Relaxed structures: I-42d AgInSe2(110) on P63/mmc WSe2(0001)

2 cells of AgInSe2(110) on 11 of WSe2(0001), with [1-10] along [5-4-10]; the film is strained by +3.5% and −1.8% in the plane and −0.8% along its normal. The learned potential PET-MAD placed the film on the substrate, for up to three pairs of terminations. DFT then relaxed up to 6 Å on each side of the interface, with the rest of the substrate held and the rest of the film rigid, and the same atoms of each slab alone.

The interface (22 Ag, 22 In, 132 Se and 44 W atoms), relaxed in r2SCAN+rVV10:
220
Lattice="-1.6497 8.5719 0 -11.5476 -2.8573 0 0 0 64" pbc="T T F"
Se -9.892 -1.912 7.759
Se -11.541 0.946 7.759
Se -8.242 0.946 7.759
Se -4.943 0.946 7.759
Se -1.643 0.946 7.759
Se -9.892 3.803 7.759
Se -6.592 3.803 7.759
Se -3.293 3.803 7.759
Se -8.242 6.66 7.759
Se -4.943 6.66 7.759
Se -1.643 6.66 7.759
W -11.544 -0.959 9.423
W -8.245 -0.959 9.423
W -4.945 -0.959 9.423
W -9.894 1.898 9.423
W -6.595 1.898 9.423
W -3.296 1.898 9.423
W -11.544 4.755 9.423
W -8.245 4.755 9.423
W -4.945 4.755 9.423
W -1.646 4.755 9.423
W -3.296 7.613 9.423
Se -9.894 -1.912 11.083
Se -11.544 0.945 11.083
Se -8.245 0.945 11.083
Se -4.945 0.945 11.083
Se -1.646 0.945 11.083
Se -9.894 3.803 11.083
Se -6.595 3.802 11.083
Se -3.296 3.802 11.083
Se -8.245 6.66 11.083
Se -4.945 6.66 11.083
Se -1.646 6.66 11.083
Se -11.548 -0.952 14.399
Se -8.248 -0.952 14.399
Se -4.949 -0.952 14.399
Se -9.898 1.905 14.399
Se -6.599 1.905 14.399
Se -3.299 1.905 14.399
Se -11.548 4.762 14.399
Se -8.248 4.762 14.399
Se -4.949 4.762 14.399
Se -1.65 4.762 14.399
Se -3.299 7.619 14.399
W -9.898 -1.905 16.065
W -11.548 0.952 16.065
W -8.248 0.952 16.065
W -4.949 0.952 16.065
W -1.65 0.952 16.065
W -9.898 3.81 16.065
W -6.599 3.81 16.065
W -3.299 3.81 16.065
W -8.248 6.667 16.065
W -4.949 6.667 16.065
W -1.65 6.667 16.065
Se -11.548 -0.952 17.732
Se -8.248 -0.952 17.732
Se -4.949 -0.952 17.732
Se -9.898 1.905 17.732
Se -6.599 1.905 17.732
Se -3.299 1.905 17.732
Se -11.548 4.762 17.732
Se -8.248 4.762 17.732
Se -4.949 4.762 17.732
Se -1.65 4.762 17.732
Se -3.299 7.619 17.732
Se -9.898 -1.905 20.941
Se -11.548 0.952 20.941
Se -8.248 0.952 20.941
Se -4.949 0.952 20.941
Se -1.65 0.952 20.941
Se -9.898 3.81 20.941
Se -6.599 3.81 20.941
Se -3.299 3.81 20.941
Se -8.248 6.667 20.941
Se -4.949 6.667 20.941
Se -1.65 6.667 20.941
W -11.548 -0.952 22.607
W -8.248 -0.952 22.607
W -4.949 -0.952 22.607
W -9.898 1.905 22.607
W -6.599 1.905 22.607
W -3.299 1.905 22.607
W -11.548 4.762 22.607
W -8.248 4.762 22.607
W -4.949 4.762 22.607
W -1.65 4.762 22.607
W -3.299 7.619 22.607
Se -9.898 -1.905 24.273
Se -11.548 0.952 24.273
Se -8.248 0.952 24.273
Se -4.949 0.952 24.273
Se -1.65 0.952 24.273
Se -9.898 3.81 24.273
Se -6.599 3.81 24.273
Se -3.299 3.81 24.273
Se -8.248 6.667 24.273
Se -4.949 6.667 24.273
Se -1.65 6.667 24.273
Se -11.572 -0.995 27.564
Se -8.277 -1.001 27.561
Se -4.98 -0.991 27.557
Se -9.927 1.858 27.555
Se -6.626 1.868 27.558
Se -3.322 1.866 27.561
Se -11.575 4.719 27.557
Se -8.268 4.722 27.559
Se -4.975 4.721 27.565
Se -1.678 4.714 27.561
Se -3.326 7.581 27.557
W -9.926 -1.95 29.232
W -11.576 0.909 29.231
W -8.276 0.906 29.219
W -4.976 0.915 29.221
W -1.673 0.909 29.228
W -9.917 3.764 29.216
W -6.626 3.768 29.234
W -3.325 3.767 29.233
W -8.277 6.623 29.229
W -4.976 6.633 29.222
W -1.682 6.618 29.22
Se -11.575 -0.994 30.899
Se -8.276 -0.993 30.898
Se -4.978 -0.985 30.88
Se -9.918 1.864 30.886
Se -6.632 1.855 30.886
Se -3.322 1.857 30.893
Se -11.572 4.699 30.867
Se -8.277 4.718 30.901
Se -4.975 4.735 30.889
Se -1.677 4.72 30.901
Se -3.325 7.576 30.897
Se -5.156 2.816 33.921
Se -11.787 5.795 33.947
Se -11.068 1.364 34.323
Se -6.119 6.966 34.325
In -9.488 -0.584 34.922
Ag -3.803 0.857 34.892
Ag -10.436 3.843 34.919
In -4.537 5.016 34.906
Ag -6.289 2.492 36.208
Ag -12.912 5.354 36.222
Se -7.582 0.092 36.498
Se -1.784 1.397 36.502
In -0.917 3.879 36.487
Se -8.376 4.238 36.51
Se -2.664 5.801 36.476
In -7.507 6.714 36.504
Ag -9.09 -0.562 38.612
In -3.285 0.944 38.578
Se -10.925 1.379 38.579
Se -5.166 2.749 38.612
In -9.883 3.777 38.583
Ag -4.14 5.174 38.613
Se -11.763 5.585 38.611
Se -5.972 7.113 38.588
Se -1.876 1.326 40.729
Ag -0.833 3.757 40.726
Se -8.475 4.183 40.729
Ag -7.432 6.614 40.726
Se -7.613 -0.037 40.769
In -6.601 2.384 40.771
Se -2.664 5.678 40.769
In -1.652 8.098 40.771
In -9.076 -0.475 42.875
Ag -3.304 0.894 42.916
Se -10.95 1.325 42.917
Se -5.136 2.818 42.879
Ag -9.903 3.751 42.916
In -4.127 5.239 42.875
Se -11.734 5.676 42.879
Se -6.001 7.039 42.917
Se -7.65 -0.103 45.026
Ag -6.607 2.328 45.023
Se -2.701 5.612 45.026
Ag -1.658 8.043 45.023
Se -1.839 1.392 45.066
In -0.827 3.812 45.068
Se -8.437 4.249 45.066
In -7.425 6.67 45.068
Ag -9.078 -0.535 47.213
In -3.303 0.954 47.172
Se -10.909 1.39 47.176
Se -5.176 2.754 47.214
In -9.901 3.811 47.172
Ag -4.129 5.179 47.213
Se -11.775 5.611 47.214
Se -5.96 7.104 47.176
Se -1.876 1.326 49.323
Ag -0.833 3.757 49.32
Se -8.475 4.183 49.323
Ag -7.432 6.614 49.32
Se -7.613 -0.037 49.363
In -6.601 2.384 49.365
Se -2.664 5.678 49.363
In -1.652 8.098 49.365
In -9.061 -0.448 51.474
Ag -3.292 0.854 51.528
Se -10.974 1.303 51.502
Se -5.102 2.824 51.471
Ag -9.891 3.711 51.528
In -4.112 5.266 51.474
Se -11.7 5.681 51.471
Se -6.025 7.018 51.502
Se -7.553 -0.031 53.561
Se -1.722 1.254 53.633
In -0.882 3.731 53.647
Se -8.321 4.111 53.633
Se -2.604 5.684 53.561
In -7.48 6.588 53.647
Ag -6.194 2.383 53.85
Ag -12.792 5.241 53.85
Ag -9.442 -0.926 55.106
In -3.806 0.884 55.108
In -10.405 3.742 55.108
Ag -4.493 4.789 55.106
Se -10.942 1.297 55.709
Se -5.993 7.011 55.709
Se -5.19 2.627 56.25
Se -11.789 5.484 56.25

The strained slab of I-42d AgInSe2(110) alone (22 Ag, 22 In and 44 Se atoms), relaxed in r2SCAN+rVV10:
88
Lattice="-1.6497 8.5719 0 -11.5476 -2.8573 0 0 0 35.84" pbc="T T F"
Se -5.145 2.845 6.732
Se -11.741 5.703 6.732
Se -11.033 1.314 7.232
Se -6.086 7.028 7.232
In -9.51 -0.691 7.793
In -4.562 5.022 7.792
Ag -3.815 0.953 7.86
Ag -10.413 3.81 7.86
Ag -6.268 2.457 9.032
Ag -12.867 5.313 9.03
Se -7.616 0.058 9.363
Se -1.737 1.37 9.406
In -0.905 3.863 9.378
Se -8.336 4.228 9.407
Se -2.667 5.771 9.36
In -7.504 6.721 9.379
Ag -9.098 -0.578 11.506
In -3.277 0.92 11.46
Se -10.915 1.379 11.467
Se -5.172 2.712 11.468
In -9.876 3.777 11.46
Ag -4.147 5.138 11.504
Se -11.772 5.568 11.467
Se -5.965 7.093 11.467
Se -7.607 -0.045 13.646
Se -1.87 1.318 13.606
In -6.595 2.375 13.648
Ag -0.827 3.748 13.603
Se -8.469 4.175 13.606
Se -2.658 5.67 13.646
Ag -7.426 6.605 13.603
In -1.646 8.09 13.648
In -9.07 -0.484 15.752
Ag -3.298 0.885 15.793
Se -10.944 1.316 15.794
Se -5.13 2.81 15.756
Ag -9.897 3.742 15.793
In -4.121 5.231 15.752
Se -11.728 5.667 15.756
Se -5.995 7.031 15.794
Se -7.644 -0.111 17.903
Se -1.833 1.383 17.943
Ag -6.601 2.319 17.9
In -0.821 3.804 17.945
Se -8.431 4.241 17.943
Se -2.695 5.603 17.903
In -7.419 6.661 17.945
Ag -1.652 8.034 17.9
In -3.297 0.945 20.049
In -9.895 3.802 20.049
Ag -9.072 -0.544 20.09
Se -10.903 1.381 20.052
Se -5.17 2.745 20.09
Ag -4.123 5.171 20.09
Se -11.769 5.602 20.09
Se -5.954 7.096 20.052
Se -7.607 -0.045 22.24
Se -1.87 1.318 22.2
In -6.595 2.375 22.242
Ag -0.827 3.748 22.197
Se -8.469 4.175 22.2
Se -2.658 5.67 22.24
Ag -7.426 6.605 22.197
In -1.646 8.09 22.242
Se -5.096 2.815 24.348
Se -11.694 5.672 24.348
In -9.055 -0.457 24.351
Ag -3.286 0.845 24.405
Se -10.968 1.295 24.379
Ag -9.885 3.703 24.405
In -4.106 5.258 24.351
Se -6.019 7.009 24.379
Se -7.547 -0.04 26.438
Se -2.598 5.675 26.438
Se -1.716 1.245 26.51
In -0.876 3.722 26.524
Se -8.315 4.102 26.51
In -7.474 6.579 26.524
Ag -6.188 2.375 26.727
Ag -12.786 5.232 26.727
Ag -9.436 -0.935 27.983
In -3.8 0.876 27.985
In -10.399 3.733 27.985
Ag -4.487 4.78 27.983
Se -10.936 1.288 28.586
Se -5.987 7.003 28.586
Se -5.184 2.618 29.127
Se -11.783 5.476 29.127
